Relaxed structures from a DFT study of gaseous WCl2Br3; name: tribromodichlorotungsten

They can include metastable forms and fragments. An ion may have rearranged or come apart. Learned potentials proposed many of the starting structures.

The neutral form of WCl2Br3 (3 Br, 2 Cl and 1 W atoms, doublet), relaxed in ωB97X-D3(BJ):
6
pbc="F F F"
W -0.05 -0.032 -0.05
Cl -1.298 -0.552 -1.803
Cl -0.89 -1.771 1.191
Br 2.121 -0.975 0.224
Br 0.974 1.867 -1.184
Br -0.856 1.463 1.622

The cation of WCl2Br3 (3 Br, 2 Cl and 1 W atoms, charge +1, singlet), relaxed in ωB97X-D3(BJ):
6
pbc="F F F"
W 0.001 -0.002 0
Cl 1.057 0.769 -1.814
Cl -1.06 -0.768 1.813
Br -1.786 1.442 -0.432
Br 1.778 0.714 1.34
Br 0.01 -2.156 -0.908

The anion of WCl2Br3 (3 Br, 2 Cl and 1 W atoms, charge -1, triplet), relaxed in ωB97X-D3(BJ):
6
pbc="F F F"
W -0.02 0.01 -0.003
Cl -0.727 0.811 -2.014
Cl -1.261 0.358 1.874
Br 2.068 -1.209 0.145
Br -1.271 -2.149 -0.422
Br 1.21 2.18 0.419
